Relaxed structures: Rh(111) on CdF2(111) (fluorite structure)

The metal film is strained to fit the substrate, and the learned potential PET-MAD placed it. DFT then relaxed the substrate's upper half and the film's two nearest planes, with the rest of the film rigid.

The substrate's slab alone (21 Cd and 42 F atoms), relaxed in r2SCAN+rVV10:
63
Lattice="-1.8966 9.8551 0 -7.5864 -6.57 0 0 0 27.4062" pbc="T T F"
F -7.589 -4.382 5.5
F -5.692 -1.097 5.5
F -1.899 -1.097 5.5
F -7.589 2.188 5.5
F -3.796 2.188 5.5
F -5.692 5.473 5.5
F -1.899 5.473 5.5
Cd -7.589 -2.193 6.283
Cd -3.795 -2.193 6.283
Cd -5.692 1.092 6.283
Cd -1.899 1.092 6.283
Cd -7.589 4.377 6.283
Cd -3.796 4.377 6.283
Cd -1.899 7.662 6.283
F -5.692 -3.287 7.06
F -7.588 -0.002 7.06
F -3.795 -0.002 7.06
F -0.002 -0.002 7.06
F -5.692 3.283 7.06
F -1.899 3.283 7.06
F -3.795 6.567 7.06
F -7.587 -2.191 8.609
F -3.794 -2.191 8.609
F -5.691 1.094 8.609
F -1.897 1.094 8.609
F -7.587 4.379 8.609
F -3.794 4.379 8.609
F -1.897 7.664 8.609
Cd -5.69 -3.285 9.387
Cd -7.586 0 9.387
Cd -3.793 0 9.387
Cd 0 0 9.387
Cd -5.69 3.285 9.387
Cd -1.897 3.285 9.387
Cd -3.793 6.57 9.387
F -7.587 -4.381 10.165
F -5.691 -1.096 10.165
F -1.897 -1.096 10.165
F -7.587 2.189 10.165
F -3.794 2.189 10.165
F -5.691 5.474 10.165
F -1.897 5.474 10.165
F -5.692 -3.287 11.714
F -7.589 -0.002 11.714
F -3.796 -0.002 11.714
F -0.002 -0.002 11.714
F -5.692 3.283 11.714
F -1.899 3.283 11.714
F -3.796 6.568 11.714
Cd -7.59 -4.383 12.49
Cd -5.693 -1.098 12.49
Cd -1.9 -1.098 12.49
Cd -7.59 2.187 12.49
Cd -3.796 2.187 12.49
Cd -5.693 5.472 12.49
Cd -1.9 5.472 12.49
F -7.59 -2.192 13.274
F -3.797 -2.192 13.274
F -5.693 1.093 13.274
F -1.9 1.093 13.274
F -7.59 4.378 13.274
F -3.797 4.378 13.274
F -1.9 7.662 13.274

The strained film alone (52 Rh atoms), relaxed in r2SCAN+rVV10:
52
Lattice="-1.8966 9.8551 0 -7.5864 -6.57 0 0 0 27.4062" pbc="T T F"
Rh -4.067 -3.024 15.751
Rh -6.839 -2.771 15.751
Rh -2.462 -0.75 15.751
Rh -5.234 -0.497 15.751
Rh -8.006 -0.245 15.751
Rh -0.857 1.524 15.751
Rh -3.629 1.777 15.751
Rh -6.401 2.03 15.751
Rh -9.173 2.282 15.751
Rh -2.024 4.051 15.751
Rh -4.796 4.304 15.751
Rh -7.568 4.557 15.751
Rh -3.191 6.578 15.751
Rh -7.13 -5.973 17.852
Rh -5.525 -3.698 17.852
Rh -3.92 -1.424 17.852
Rh -6.692 -1.171 17.852
Rh -2.316 0.85 17.852
Rh -5.088 1.103 17.852
Rh -7.859 1.356 17.852
Rh -0.711 3.125 17.852
Rh -3.483 3.377 17.852
Rh -6.255 3.63 17.852
Rh -1.878 5.651 17.852
Rh -4.65 5.904 17.852
Rh -3.045 8.178 17.852
Rh -6.985 -4.372 19.941
Rh -5.38 -2.098 19.941
Rh -8.152 -1.845 19.941
Rh -1.003 -0.076 19.941
Rh -3.775 0.177 19.941
Rh -6.547 0.429 19.941
Rh -2.17 2.451 19.941
Rh -4.942 2.704 19.941
Rh -7.714 2.956 19.941
Rh -3.337 4.978 19.941
Rh -6.109 5.231 19.941
Rh -1.733 7.252 19.941
Rh -4.505 7.505 19.941
Rh -4.067 -3.024 22.128
Rh -6.839 -2.771 22.128
Rh -2.462 -0.75 22.128
Rh -5.234 -0.497 22.128
Rh -8.006 -0.245 22.128
Rh -0.857 1.524 22.128
Rh -3.629 1.777 22.128
Rh -6.401 2.03 22.128
Rh -9.173 2.282 22.128
Rh -2.024 4.051 22.128
Rh -4.796 4.304 22.128
Rh -7.568 4.557 22.128
Rh -3.192 6.578 22.128
